Relaxed structures from a DFT study of interstitial Ni in SiC (P63mc)

They can include metastable forms and reference structures, such as a clean host or a free molecule. Learned potentials proposed many of the starting structures, and made any amorphous part.

A periodic cell (C48NiSi48, charge +2), relaxed in r2SCAN:
97
Lattice="0 0 10.0772 9.2335 5.3309 0 0 10.6619 0" pbc="T T T"
Si 3.082 5.332 0.003
Si 6.157 5.331 0.002
Si 4.618 7.993 0.004
Si 6.16 10.664 0.002
Si 9.232 10.664 0.004
Si 7.697 13.327 0.003
C 1.542 2.679 1.871
C 0 5.329 1.891
C 3.082 5.33 1.89
C 6.159 5.334 1.889
C 1.54 7.971 1.873
C 4.616 7.994 1.89
C 7.675 8.008 1.873
C 3.093 10.655 1.868
C 6.16 10.664 1.89
C 4.65 13.345 1.859
C 7.7 13.327 1.89
C 9.226 15.987 1.882
Si 3.123 12.461 2.428
Si 4.623 4.448 2.508
Si 7.691 4.439 2.507
Si 1.542 4.45 2.505
Si 3.082 7.105 2.514
Si 6.151 7.107 2.513
Si 9.206 7.128 2.463
Si 1.546 9.738 2.462
Si 4.628 9.77 2.504
Si 7.695 9.777 2.513
Si 6.165 12.44 2.508
Si 9.231 12.434 2.514
Ni 1.614 0.933 4.177
C 7.669 4.427 4.407
C 1.544 4.488 4.409
C 4.612 4.454 4.407
C 3.071 7.121 4.412
C 6.146 7.1 4.41
C 9.167 7.148 4.397
C 1.55 9.697 4.394
C 4.663 9.752 4.407
C 7.703 9.761 4.412
C 6.162 12.427 4.408
C 9.22 12.432 4.411
C 3.188 12.492 4.354
Si 4.659 2.692 5.066
Si 3.085 5.346 5.051
Si 6.137 5.333 5.051
Si 9.117 5.274 5.125
Si 1.512 7.951 5.065
Si 4.614 7.972 5.051
Si 7.64 8.002 5.066
Si 6.171 10.661 5.051
Si 9.211 10.673 5.051
Si 7.687 13.311 5.051
Si 1.443 2.825 5.154
Si 3.175 10.508 5.155
C 4.621 2.667 6.936
C 3.079 5.334 6.928
C 6.154 5.33 6.928
C 1.535 7.992 6.936
C 4.616 7.993 6.929
C 7.69 7.995 6.936
C 6.16 10.661 6.929
C 9.231 10.662 6.929
C 7.694 13.324 6.928
C 1.534 2.683 6.974
C 9.222 5.324 6.955
C 3.092 10.648 6.976
Si 3.091 3.566 7.578
Si 1.537 6.209 7.57
Si 4.617 6.217 7.569
Si 7.675 6.223 7.58
Si 3.079 8.857 7.588
Si 6.146 8.888 7.57
Si 9.21 8.899 7.589
Si 1.537 11.548 7.569
Si 4.635 11.555 7.579
Si 7.693 11.55 7.57
Si 6.162 14.218 7.567
Si 9.227 14.196 7.58
C 6.168 14.222 9.449
C 3.086 3.557 9.457
C 1.54 6.21 9.453
C 4.62 6.219 9.456
C 7.692 6.223 9.459
C 0.003 8.879 9.459
C 3.078 8.873 9.462
C 6.149 8.889 9.453
C 9.225 8.889 9.462
C 1.539 11.55 9.453
C 4.625 11.554 9.457
C 7.697 11.552 9.457
Si 1.539 2.672 10.062
Si 4.634 2.675 10.061
Si 9.23 5.328 10.068
Si 1.539 7.983 10.071
Si 7.684 8.002 10.07
Si 3.085 10.657 10.06

A periodic cell (C48NiSi48, charge +2, atomic moments summing to 1.7 μB), relaxed in r2SCAN:
97
Lattice="0 0 10.0772 9.2335 5.3309 0 0 10.6619 0" pbc="T T T"
C 1.537 7.905 1.849
C 0.002 0.001 1.904
C 1.537 2.663 1.9
C 4.692 2.709 1.851
C 3.083 5.314 1.887
C 6.166 5.344 1.887
C 4.598 7.998 1.886
C 7.615 8.04 1.851
C 9.226 10.645 1.886
C 3.075 10.661 1.901
C 6.144 10.675 1.887
C 7.711 13.331 1.887
Si 3.224 1.861 2.445
Si 9.082 7.196 2.442
Si 1.539 9.597 2.442
Si 7.68 4.435 2.538
Si 1.537 4.455 2.535
Si 4.634 4.466 2.52
Si 3.088 7.078 2.518
Si 6.122 7.111 2.52
Si 4.628 9.765 2.536
Si 7.674 9.798 2.518
Si 6.185 12.442 2.52
Si 9.219 12.408 2.52
Ni 1.531 0.883 3.346
C 3.08 1.778 4.417
C 4.612 4.441 4.41
C 7.678 4.434 4.423
C 1.539 4.459 4.421
C 3.077 7.11 4.41
C 6.156 7.106 4.411
C 9.228 7.112 4.417
C 1.539 9.765 4.416
C 4.631 9.764 4.421
C 7.697 9.772 4.41
C 6.151 12.436 4.411
C 9.231 12.44 4.411
Si 3.082 5.337 5.048
Si 6.146 5.333 5.048
Si 1.537 7.971 5.049
Si 4.617 7.988 5.047
Si 7.673 8.008 5.049
Si 6.164 10.662 5.048
Si 9.228 10.666 5.047
Si 7.691 13.318 5.047
Si 1.538 2.73 5.094
Si 4.636 2.677 5.051
Si 9.176 5.297 5.096
Si 3.133 10.627 5.094
C 1.539 2.667 6.949
C 3.081 5.331 6.928
C 6.154 5.333 6.928
C 9.229 5.328 6.949
C 1.537 7.996 6.927
C 4.616 7.994 6.927
C 7.696 7.996 6.928
C 3.08 10.658 6.949
C 6.157 10.664 6.928
C 9.231 10.661 6.927
C 4.615 13.325 6.93
C 7.694 13.325 6.927
Si 3.084 3.56 7.565
Si 6.163 3.559 7.554
Si 1.54 6.21 7.553
Si 4.617 6.22 7.562
Si 7.686 6.222 7.565
Si 3.08 8.874 7.564
Si 6.149 8.889 7.553
Si 9.229 8.891 7.564
Si 1.539 11.549 7.562
Si 4.625 11.55 7.565
Si 7.696 11.55 7.562
Si 9.23 14.206 7.565
C 6.169 3.562 9.442
C 1.54 6.204 9.441
C 6.144 8.893 9.441
C 3.083 3.551 9.459
C 4.617 6.22 9.456
C 7.695 6.224 9.46
C 0.003 8.883 9.46
C 3.074 8.882 9.458
C 9.231 8.881 9.458
C 1.54 11.55 9.454
C 7.696 11.55 9.456
C 4.618 11.555 9.46
Si 4.639 2.677 10.044
Si 1.538 7.97 10.041
Si 7.673 8.009 10.042
Si 0.005 0.002 10.059
Si 1.539 2.66 10.059
Si 3.08 5.328 10.072
Si 6.155 5.334 10.073
Si 4.614 7.996 10.072
Si 3.074 10.663 10.059
Si 6.155 10.665 10.073
Si 9.231 10.658 10.072
Si 7.696 13.325 10.073

A periodic cell (C48NiSi48, charge +4), relaxed in r2SCAN:
97
Lattice="0 0 10.0772 9.2335 5.3309 0 0 10.6619 0" pbc="T T T"
C 4.694 2.71 1.843
C 1.539 7.894 1.85
C 0.03 0.019 1.932
C 1.528 2.659 1.898
C 3.084 5.309 1.884
C 6.178 5.346 1.888
C 4.594 7.999 1.886
C 7.604 8.049 1.85
C 9.225 10.639 1.885
C 3.068 10.657 1.897
C 6.14 10.678 1.883
C 7.719 13.338 1.889
Si 9.068 7.228 2.441
Si 1.56 9.572 2.443
Si 3.233 12.527 2.437
Si 1.542 4.464 2.545
Si 4.641 4.468 2.518
Si 3.094 7.071 2.521
Si 6.119 7.115 2.523
Si 4.636 9.764 2.545
Si 7.67 9.806 2.52
Si 6.19 12.445 2.518
Si 9.223 12.403 2.524
Si 7.684 4.436 2.56
Ni 1.513 0.877 3.282
C 0.015 1.77 4.404
C 4.604 4.436 4.405
C 7.673 4.43 4.432
C 1.536 4.461 4.424
C 3.076 7.115 4.411
C 6.152 7.1 4.413
C 1.541 9.788 4.403
C 4.631 9.762 4.423
C 7.698 9.768 4.411
C 3.033 12.411 4.387
C 6.141 12.43 4.404
C 9.225 12.44 4.413
Si 4.639 2.68 5.047
Si 1.526 2.733 5.097
Si 3.075 5.335 5.056
Si 6.141 5.33 5.059
Si 9.17 5.294 5.104
Si 1.528 7.953 5.053
Si 4.612 7.989 5.056
Si 7.651 8.01 5.052
Si 3.13 10.617 5.095
Si 6.157 10.658 5.055
Si 9.223 10.661 5.056
Si 7.685 13.315 5.059
C 1.538 2.67 6.945
C 4.604 2.658 6.917
C 3.081 5.335 6.931
C 6.152 5.331 6.933
C 1.538 8.005 6.925
C 4.617 7.992 6.932
C 7.702 7.989 6.925
C 3.082 10.658 6.944
C 6.161 10.662 6.93
C 9.231 10.663 6.932
C 7.694 13.323 6.933
C 9.23 15.99 6.949
Si 3.079 3.557 7.563
Si 6.162 3.557 7.553
Si 1.537 6.205 7.556
Si 4.615 6.218 7.571
Si 7.686 6.215 7.572
Si 3.079 8.878 7.567
Si 6.143 8.89 7.555
Si 9.228 8.888 7.567
Si 1.539 11.549 7.555
Si 4.62 11.548 7.562
Si 7.694 11.549 7.571
Si 9.227 14.209 7.572
C 1.547 0.893 9.441
C 1.542 6.205 9.44
C 6.145 8.893 9.44
C 6.174 14.225 9.439
C 3.086 3.553 9.456
C 4.622 6.218 9.461
C 7.704 6.227 9.469
C 0.011 8.888 9.469
C 3.077 8.88 9.461
C 9.229 8.885 9.461
C 4.621 11.556 9.456
C 7.697 11.553 9.46
Si 1.545 2.663 10.046
Si 4.648 2.683 10.035
Si 1.543 7.967 10.04
Si 7.672 8.014 10.04
Si 3.079 10.667 10.046
Si 0.023 0.013 10.052
Si 0.002 5.331 10.073
Si 3.085 5.33 10.071
Si 6.164 5.334 10.074
Si 4.619 7.996 10.073
Si 6.16 10.667 10.071
Si 7.703 13.331 10.074

A periodic cell (C48NiSi48), relaxed in r2SCAN:
97
Lattice="0 0 10.0772 9.2335 5.3309 0 0 10.6619 0" pbc="T T T"
Si 4.616 2.665 0.01
Si 3.077 5.339 0.014
Si 6.145 5.328 0.014
Si 1.537 7.998 0.009
Si 4.622 7.99 0.013
Si 7.694 7.995 0.009
Si 6.164 10.658 0.014
Si 9.231 10.67 0.013
Si 7.688 13.321 0.014
Ni 1.532 0.89 1.275
C 4.636 2.676 1.896
C 1.541 2.759 1.929
C 3.076 5.341 1.9
C 6.14 5.328 1.9
C 1.536 7.973 1.894
C 4.623 7.99 1.899
C 7.673 8.006 1.893
C 3.158 10.618 1.927
C 6.163 10.657 1.9
C 9.23 10.674 1.899
C 7.684 13.319 1.9
C 9.147 15.941 1.925
Si 4.606 4.449 2.529
Si 7.66 4.425 2.538
Si 1.534 4.472 2.538
Si 3.084 7.109 2.528
Si 6.149 7.098 2.529
Si 4.639 9.757 2.537
Si 7.698 9.778 2.527
Si 6.157 12.428 2.529
Si 9.22 12.44 2.529
Si 3.131 1.808 2.576
Si 9.173 7.136 2.574
Si 1.533 9.707 2.572
C 3.08 1.778 4.443
C 4.607 4.441 4.423
C 7.676 4.433 4.427
C 1.537 4.46 4.427
C 3.078 7.114 4.423
C 6.156 7.103 4.423
C 9.227 7.109 4.443
C 1.536 9.768 4.443
C 4.63 9.764 4.426
C 7.698 9.773 4.422
C 6.15 12.433 4.424
C 9.229 12.444 4.424
Si 1.537 2.678 5.038
Si 9.221 5.324 5.04
Si 3.088 10.655 5.04
Si 4.621 2.668 5.057
Si -0.001 5.337 5.05
Si 3.075 5.338 5.051
Si 6.148 5.327 5.051
Si 1.538 7.991 5.057
Si 4.621 7.994 5.05
Si 7.689 8 5.055
Si 6.159 10.657 5.051
Si 7.687 13.325 5.051
C 1.538 2.675 6.922
C 4.619 2.667 6.938
C 3.077 5.336 6.936
C 6.148 5.329 6.936
C 9.223 5.326 6.923
C 1.538 7.992 6.939
C 4.62 7.993 6.936
C 7.69 7.999 6.937
C 3.085 10.657 6.924
C 6.16 10.659 6.936
C 9.232 10.667 6.936
C 7.689 13.323 6.936
Si 1.538 0.889 7.528
Si 3.08 3.558 7.557
Si 6.156 3.554 7.571
Si 1.539 6.218 7.572
Si 4.616 6.22 7.572
Si 7.687 6.221 7.556
Si 3.08 8.88 7.557
Si 6.154 8.885 7.572
Si 9.23 8.889 7.556
Si 7.695 11.55 7.572
Si 4.622 11.55 7.558
Si 9.231 14.21 7.556
C 1.542 0.89 9.368
C 7.673 6.224 9.45
C 9.228 14.196 9.45
C 3.094 3.569 9.451
C 6.156 3.554 9.465
C 1.539 6.222 9.466
C 4.615 6.219 9.466
C 3.083 8.865 9.452
C 6.156 8.884 9.465
C 9.217 8.9 9.45
C 4.639 11.556 9.452
C 7.695 11.551 9.466
Si 1.539 2.732 10.041
Si 9.177 5.299 10.039
Si 3.133 10.632 10.039

A periodic cell (C48NiSi48, charge +1, atomic moments summing to 0.8 μB), relaxed in r2SCAN:
97
Lattice="0 0 10.0772 9.2335 5.3309 0 0 10.6619 0" pbc="T T T"
Si 4.618 2.668 0.004
Si 3.08 5.343 0.009
Si 6.141 5.329 0.006
Si 1.535 7.991 0.003
Si 4.622 7.989 0.008
Si 7.687 7.997 0.003
Si 6.166 10.659 0.008
Si 9.228 10.671 0.007
Si 7.685 13.316 0.006
Ni 1.553 11.554 1.337
C 4.633 2.676 1.894
C 1.523 2.752 1.908
C -0.001 5.327 1.896
C 3.086 5.339 1.896
C 6.148 5.336 1.894
C 9.153 5.292 1.883
C 1.533 7.971 1.893
C 4.613 7.998 1.896
C 7.668 8.007 1.893
C 3.148 10.61 1.914
C 6.164 10.666 1.896
C 7.693 13.317 1.895
Si 1.551 4.482 2.545
Si 4.618 4.454 2.534
Si 3.085 7.105 2.533
Si 6.144 7.105 2.532
Si 4.657 9.761 2.545
Si 7.695 9.782 2.532
Si 6.165 12.434 2.534
Si 9.225 12.429 2.533
Si 7.663 15.084 2.539
Si 9.165 7.165 2.595
Si 1.559 9.686 2.595
Si 3.157 12.478 2.598
C 3.083 1.782 4.447
C 4.613 4.444 4.424
C 7.683 4.436 4.423
C 1.539 4.454 4.428
C 3.078 7.11 4.423
C 6.153 7.106 4.422
C 9.225 7.11 4.449
C 1.535 9.766 4.448
C 4.625 9.769 4.428
C 7.696 9.774 4.423
C 6.153 12.437 4.424
C 9.23 12.439 4.422
Si 1.536 2.678 5.054
Si 4.628 2.673 5.061
Si 3.079 5.335 5.053
Si 6.151 5.33 5.05
Si 9.218 5.323 5.052
Si 1.536 7.981 5.059
Si 4.617 7.993 5.052
Si 7.68 8.003 5.059
Si 3.085 10.655 5.053
Si 6.159 10.662 5.053
Si 9.231 10.665 5.052
Si 7.691 13.324 5.05
C 1.536 2.671 6.934
C 4.619 2.668 6.938
C 3.077 5.334 6.935
C 6.149 5.329 6.933
C 9.223 5.325 6.931
C 1.536 7.989 6.936
C 4.616 7.994 6.934
C 7.686 7.999 6.936
C 3.08 10.658 6.933
C 6.156 10.661 6.935
C 9.23 10.664 6.934
C 7.689 13.323 6.933
Si 1.533 0.886 7.535
Si 3.083 3.56 7.556
Si 6.157 3.556 7.568
Si 1.537 6.215 7.568
Si 4.615 6.219 7.566
Si 7.682 6.222 7.553
Si 3.077 8.875 7.555
Si 6.151 8.887 7.568
Si 9.224 8.89 7.554
Si 7.693 11.549 7.566
Si 4.623 11.553 7.556
Si 9.229 14.204 7.553
C 1.519 0.882 9.395
C 3.094 3.569 9.45
C 7.667 6.227 9.445
C 3.079 8.863 9.448
C 9.214 8.899 9.447
C 4.636 11.558 9.45
C 9.226 14.189 9.445
C 6.156 3.554 9.463
C 1.538 6.217 9.463
C 4.614 6.22 9.46
C 6.152 8.887 9.463
C 7.693 11.549 9.46
Si 1.538 2.745 10.026
Si 9.159 5.288 10.012
Si 3.146 10.621 10.03

A periodic cell (C48NiSi48, charge +3, atomic moments summing to 1.1 μB), relaxed in r2SCAN:
97
Lattice="0 0 10.0772 9.2335 5.3309 0 0 10.6619 0" pbc="T T T"
Si 6.158 5.334 0.002
Si 6.155 10.665 0.001
Si 7.699 13.328 0.001
C 1.538 7.905 1.849
C 0.003 0.002 1.901
C 1.536 2.658 1.902
C 4.693 2.71 1.851
C 3.082 5.313 1.886
C 6.166 5.342 1.89
C 4.599 7.997 1.886
C 7.615 8.041 1.851
C 9.226 10.646 1.885
C 3.072 10.662 1.902
C 6.143 10.674 1.888
C 7.709 13.331 1.889
Si 9.08 7.196 2.444
Si 1.539 9.597 2.444
Si 7.686 4.438 2.539
Si 1.539 4.455 2.536
Si 4.635 4.468 2.522
Si 3.09 7.08 2.517
Si 6.125 7.112 2.52
Si 4.628 9.766 2.538
Si 7.677 9.798 2.518
Si 6.187 12.442 2.523
Si 9.222 12.411 2.519
Si 3.231 12.525 2.451
Ni 1.536 0.889 3.33
C -0.001 1.779 4.414
C 4.617 4.442 4.41
C 7.681 4.435 4.423
C 1.54 4.46 4.419
C 0 7.109 4.409
C 3.078 7.111 4.407
C 6.157 7.107 4.41
C 1.541 9.773 4.413
C 4.632 9.765 4.421
C 7.696 9.772 4.408
C 3.085 12.442 4.417
C 6.156 12.438 4.411
Si 3.082 5.334 5.046
Si 6.147 5.334 5.05
Si 1.536 7.967 5.048
Si 4.614 7.989 5.047
Si 7.669 8.008 5.049
Si 6.161 10.664 5.048
Si 9.226 10.662 5.046
Si 7.693 13.319 5.049
Si 1.539 2.728 5.091
Si 4.637 2.677 5.051
Si 9.178 5.3 5.094
Si 3.132 10.631 5.091
C 1.539 2.668 6.945
C 3.082 5.33 6.925
C 6.156 5.333 6.928
C 9.23 5.329 6.947
C 1.539 7.996 6.923
C 4.617 7.993 6.925
C 7.695 7.996 6.925
C 3.082 10.659 6.945
C 6.158 10.664 6.927
C 9.23 10.662 6.924
C 4.618 13.327 6.928
C 7.697 13.325 6.928
Si 1.537 0.886 7.562
Si 3.081 3.556 7.565
Si 6.162 3.558 7.558
Si 1.536 6.205 7.555
Si 4.613 6.218 7.565
Si 7.684 6.221 7.568
Si 3.076 8.875 7.564
Si 6.143 8.889 7.557
Si 9.225 8.888 7.564
Si 7.692 11.548 7.566
Si 4.621 11.551 7.567
Si 9.229 14.206 7.567
C 6.166 3.56 9.443
C 1.538 6.203 9.438
C 6.141 8.892 9.441
C 1.537 11.547 9.45
C 3.08 3.549 9.456
C 4.616 6.217 9.455
C 7.693 6.224 9.458
C 0.002 8.881 9.457
C 3.073 8.879 9.455
C 9.227 8.882 9.455
C 4.614 11.553 9.458
C 7.692 11.55 9.456
Si 4.639 2.678 10.048
Si 1.539 7.97 10.043
Si 7.673 8.01 10.045
Si 0.003 0.001 10.063
Si 1.539 2.658 10.061
Si 3.08 5.327 10.075
Si 4.614 7.996 10.076
Si 3.073 10.663 10.063
Si 9.232 10.659 10.075

A periodic cell (C92NiSi92, charge +2, atomic moments summing to 1.7 μB), relaxed in r2SCAN:
185
Lattice="1.5389 7.9964 10.0772 10.7724 7.9964 0 -9.2335 10.6619 0" pbc="T T T"
Si 0 5.332 0
Si 3.076 5.333 -0.001
Si -4.614 7.997 0
Si -1.539 7.993 0.003
Si 1.539 7.994 0.004
Si 4.616 7.994 0.002
Si 7.691 7.995 -0.001
Si -3.078 10.658 0.002
Si -0.003 10.658 0.001
Si 3.077 10.659 0
Si -1.534 13.329 -0.001
Si -0.005 15.994 0
C 9.152 10.709 1.849
C 3.078 15.898 1.849
C 1.538 2.664 1.901
C -0.002 5.33 1.892
C 3.078 5.329 1.892
C -4.622 7.998 1.891
C -1.541 7.994 1.891
C 1.538 7.994 1.89
C 4.616 7.994 1.89
C 7.698 7.999 1.892
C -6.159 10.663 1.902
C -3.08 10.662 1.892
C -0.004 10.656 1.887
C 3.072 10.658 1.886
C 6.141 10.66 1.885
C -1.523 13.329 1.887
C 1.537 13.31 1.883
C 4.621 13.311 1.885
C 7.682 13.339 1.887
C -4.536 13.373 1.85
C -3.066 16.004 1.887
C 0.003 15.992 1.891
C 1.541 18.659 1.902
Si 10.619 9.863 2.443
Si -6.003 12.527 2.445
Si 3.078 17.59 2.444
Si -1.557 4.48 2.52
Si 1.538 4.464 2.537
Si -3.077 7.113 2.524
Si 0.001 7.114 2.525
Si 3.076 7.114 2.524
Si 6.154 7.113 2.522
Si -4.601 9.763 2.536
Si -1.534 9.768 2.524
Si 1.537 9.772 2.52
Si 4.606 9.771 2.518
Si 7.653 9.771 2.519
Si -3.036 12.435 2.52
Si 0.005 12.427 2.519
Si 3.078 12.429 2.518
Si 6.154 12.432 2.519
Si -4.599 15.141 2.521
Si -1.539 15.104 2.524
Si 1.517 15.066 2.518
Si 4.638 15.068 2.519
Si -0.017 17.759 2.535
Ni 3.076 19.544 3.34
C 1.538 4.46 4.424
C -0.005 7.109 4.418
C 3.077 7.11 4.418
C -4.604 9.762 4.422
C -1.538 9.772 4.417
C 1.538 9.771 4.414
C 4.615 9.773 4.413
C 7.693 9.774 4.412
C -6.15 12.44 4.417
C -3.077 12.437 4.41
C 0 12.436 4.412
C 3.076 12.436 4.411
C 6.154 12.438 4.413
C 9.231 12.438 4.412
C -4.615 15.104 4.413
C -1.54 15.101 4.416
C 1.538 15.1 4.41
C 4.615 15.101 4.411
C 7.694 15.102 4.417
C -3.081 17.77 4.416
C -0.016 17.76 4.423
C 3.077 17.761 4.417
C 1.532 20.437 4.416
Si -0.01 5.344 5.047
Si -1.541 7.998 5.043
Si 1.536 7.998 5.038
Si 4.614 7.999 5.038
Si -3.064 10.66 5.045
Si 0.003 10.659 5.039
Si 3.075 10.66 5.036
Si 6.146 10.664 5.041
Si 9.209 10.675 5.045
Si -4.591 13.339 5.044
Si -1.533 13.327 5.041
Si 1.539 13.316 5.042
Si 4.612 13.318 5.042
Si 7.687 13.329 5.043
Si -6.148 16.006 5.046
Si -3.073 15.996 5.044
Si -0.005 15.978 5.049
Si 3.076 15.961 5.047
Si 6.159 15.978 5.049
Si -1.554 18.659 5.048
Si 1.482 18.624 5.095
Si 4.671 18.623 5.095
Si 3.076 21.387 5.092
C 1.537 7.994 6.928
C -3.078 10.661 6.927
C -0.003 10.661 6.929
C 3.076 10.658 6.926
C 6.155 10.662 6.929
C -4.614 13.324 6.92
C -1.539 13.328 6.926
C 1.538 13.324 6.928
C 4.615 13.325 6.929
C 7.693 13.33 6.927
C 10.768 13.328 6.932
C -6.153 15.992 6.932
C -3.076 15.994 6.93
C 0.001 15.989 6.931
C 3.077 15.992 6.924
C 6.154 15.989 6.932
C 9.231 15.993 6.93
C -4.618 18.658 6.928
C -1.541 18.66 6.932
C 1.534 18.655 6.948
C 4.619 18.655 6.948
C 0.003 21.323 6.922
C 3.077 21.325 6.945
Si 3.075 8.883 7.548
Si -0.003 8.883 7.553
Si 1.538 11.548 7.554
Si 4.612 11.549 7.554
Si -1.543 11.553 7.552
Si 7.694 11.556 7.551
Si -3.072 14.219 7.559
Si 0.001 14.212 7.563
Si 3.076 14.209 7.561
Si 6.152 14.213 7.563
Si 9.229 14.219 7.561
Si -7.697 16.882 7.555
Si -4.612 16.883 7.556
Si -1.536 16.881 7.563
Si 1.537 16.869 7.571
Si 4.617 16.869 7.57
Si 7.693 16.88 7.561
Si -3.082 19.547 7.556
Si -0.01 19.549 7.57
Si 3.077 19.543 7.571
Si 6.165 19.547 7.567
Si 1.533 22.219 7.568
Si 4.626 22.211 7.558
C 3.076 8.883 9.45
C -1.552 11.557 9.441
C -1.526 22.219 9.441
C 4.619 22.197 9.441
C 1.537 11.548 9.457
C 4.616 11.548 9.457
C -3.08 14.219 9.453
C 0 14.213 9.457
C 3.076 14.214 9.455
C 6.154 14.213 9.456
C 9.234 14.218 9.455
C -4.618 16.881 9.457
C -1.538 16.881 9.456
C 1.538 16.877 9.457
C 4.616 16.878 9.457
C 7.695 16.88 9.455
C 10.772 16.882 9.457
C -3.08 19.548 9.458
C -0.004 19.548 9.457
C 3.075 19.543 9.454
C 6.155 19.545 9.453
C 1.54 22.214 9.455
C 3.079 24.875 9.457
Si -0.023 10.673 10.036
Si -3.057 21.336 10.037
Si 4.617 23.964 10.037
Si 1.541 7.998 10.056
Si 3.076 10.656 10.056
Si -1.543 13.331 10.074
Si 7.697 13.333 10.074
Si -4.622 18.66 10.058
Si 7.69 18.656 10.074
Si 3.077 21.318 10.073
Si 6.16 21.317 10.075

A periodic cell (C92NiSi92), relaxed in r2SCAN:
185
Lattice="1.5389 7.9964 10.0772 10.7724 7.9964 0 -9.2335 10.6619 0" pbc="T T T"
Si -0.005 5.341 0.002
Si 3.081 5.341 0.002
Si -4.61 7.988 0.002
Si -1.54 7.998 -0.001
Si 7.682 7.995 0
Si -3.068 10.66 0.002
Si -0.008 15.984 0.001
Ni -7.699 11.55 1.276
C 1.54 2.76 1.92
C -0.006 5.345 1.889
C 3.082 5.346 1.889
C -4.608 7.985 1.889
C -1.54 7.999 1.886
C 1.538 8 1.886
C 4.613 8.001 1.885
C 7.679 7.994 1.887
C -6.075 10.616 1.921
C -3.064 10.659 1.889
C 0.004 10.661 1.885
C 3.077 10.663 1.884
C 6.151 10.662 1.885
C 9.212 10.673 1.883
C -4.596 13.339 1.884
C -1.537 13.323 1.886
C 1.538 13.322 1.884
C 4.619 13.322 1.885
C 7.694 13.328 1.886
C -3.078 15.995 1.886
C -0.011 15.98 1.889
C 3.077 15.967 1.883
C 1.455 18.609 1.921
Si -1.542 4.452 2.518
Si 1.538 4.475 2.528
Si -3.074 7.104 2.518
Si -0.004 7.116 2.516
Si 3.078 7.117 2.516
Si 6.148 7.109 2.516
Si -4.589 9.757 2.529
Si -1.532 9.774 2.517
Si 1.54 9.775 2.514
Si 4.615 9.776 2.514
Si 7.683 9.77 2.517
Si -3.068 12.434 2.519
Si 0.001 12.436 2.516
Si 3.078 12.439 2.514
Si 6.157 12.437 2.516
Si -4.615 15.115 2.518
Si -1.544 15.097 2.518
Si 1.53 15.095 2.517
Si 4.625 15.095 2.518
Si -0.029 17.753 2.528
Si 10.714 9.806 2.566
Si -6.098 12.472 2.566
Si 3.076 17.702 2.567
C 1.537 4.455 4.419
C -0.004 7.111 4.408
C 3.077 7.111 4.409
C -4.606 9.767 4.421
C -1.537 9.774 4.411
C 1.539 9.775 4.407
C 4.617 9.775 4.407
C 7.693 9.772 4.412
C -6.152 12.441 4.437
C -3.079 12.437 4.415
C -0.001 12.439 4.41
C 3.077 12.442 4.407
C 6.156 12.44 4.41
C 9.232 12.438 4.414
C -4.619 15.104 4.413
C -1.542 15.1 4.412
C 1.536 15.105 4.413
C 4.617 15.105 4.413
C 7.695 15.102 4.412
C -3.081 17.769 4.409
C -0.012 17.762 4.419
C 3.077 17.764 4.437
C 1.533 20.437 4.437
Si -0.003 5.335 5.037
Si -1.541 7.997 5.034
Si 1.535 7.997 5.028
Si 4.617 7.997 5.029
Si -3.075 10.66 5.041
Si 0 10.662 5.032
Si 3.077 10.666 5.028
Si 6.154 10.663 5.032
Si 9.225 10.665 5.048
Si -4.611 13.331 5.049
Si -1.54 13.326 5.037
Si 1.538 13.328 5.034
Si 4.616 13.328 5.034
Si 7.694 13.328 5.037
Si -6.157 15.997 5.036
Si -3.079 15.993 5.034
Si -0.006 15.99 5.04
Si 3.076 15.985 5.048
Si 6.158 15.99 5.04
Si -1.544 18.655 5.037
Si 1.529 18.652 5.04
Si 4.625 18.653 5.041
Si 3.076 21.334 5.04
C 1.533 7.995 6.91
C -3.077 10.662 6.928
C -0.002 10.663 6.918
C 3.077 10.667 6.911
C 6.157 10.663 6.919
C -4.614 13.329 6.932
C -1.538 13.327 6.926
C 1.538 13.33 6.921
C 4.616 13.33 6.922
C 7.693 13.328 6.926
C 10.768 13.328 6.923
C -6.155 15.993 6.921
C -3.076 15.992 6.921
C -0.002 15.992 6.927
C 3.077 15.989 6.932
C 6.155 15.992 6.928
C 9.229 15.993 6.921
C -4.613 18.657 6.912
C -1.539 18.658 6.923
C 1.536 18.656 6.928
C 4.619 18.657 6.928
C -0.004 21.325 6.931
C 3.077 21.327 6.928
Si -0.005 8.887 7.544
Si 3.077 8.885 7.524
Si 1.535 11.553 7.544
Si 4.619 11.553 7.544
Si -7.696 16.878 7.545
Si -4.616 16.878 7.545
Si -3.075 19.549 7.546
Si -1.539 11.55 7.556
Si 7.692 11.552 7.558
Si -3.075 14.217 7.559
Si -0.001 14.216 7.557
Si 3.077 14.214 7.558
Si 6.155 14.217 7.557
Si 9.232 14.217 7.556
Si -1.54 16.882 7.556
Si 1.537 16.88 7.559
Si 4.616 16.88 7.559
Si 7.693 16.882 7.557
Si -0.001 19.546 7.558
Si 3.077 19.547 7.553
Si 6.157 19.547 7.559
Si 1.536 22.213 7.558
Si 4.617 22.213 7.557
C 3.078 8.884 9.358
C 1.524 11.565 9.438
C 4.631 11.566 9.439
C -4.611 16.862 9.44
C 10.751 16.886 9.438
C 3.079 19.547 9.448
C -3.058 19.552 9.44
C 3.071 24.858 9.439
C -1.539 11.55 9.45
C -3.075 14.212 9.452
C -0.003 14.22 9.451
C 3.077 14.216 9.453
C 6.157 14.22 9.451
C 9.231 14.216 9.451
C -1.54 16.882 9.451
C 1.538 16.881 9.452
C 4.614 16.882 9.452
C 7.689 16.883 9.45
C 0.004 19.545 9.451
C 6.155 19.546 9.451
C -1.54 22.213 9.452
C 1.536 22.208 9.451
C 4.617 22.211 9.451
Si 3.077 10.725 10.03
Si 12.255 15.961 10.03
Si -4.563 18.627 10.031
Si -0.001 10.662 10.073
Si -1.538 13.326 10.076
Si 7.693 13.328 10.076
Si 3.076 15.994 10.076
Si 6.153 15.996 10.075
Si 1.542 18.658 10.075
Si 4.616 18.659 10.074
Si 7.694 18.659 10.074
Si -3.077 21.325 10.074
Si -0.001 21.321 10.075
Si 3.077 21.322 10.074
Si 6.157 21.322 10.074
Si 4.616 23.988 10.073
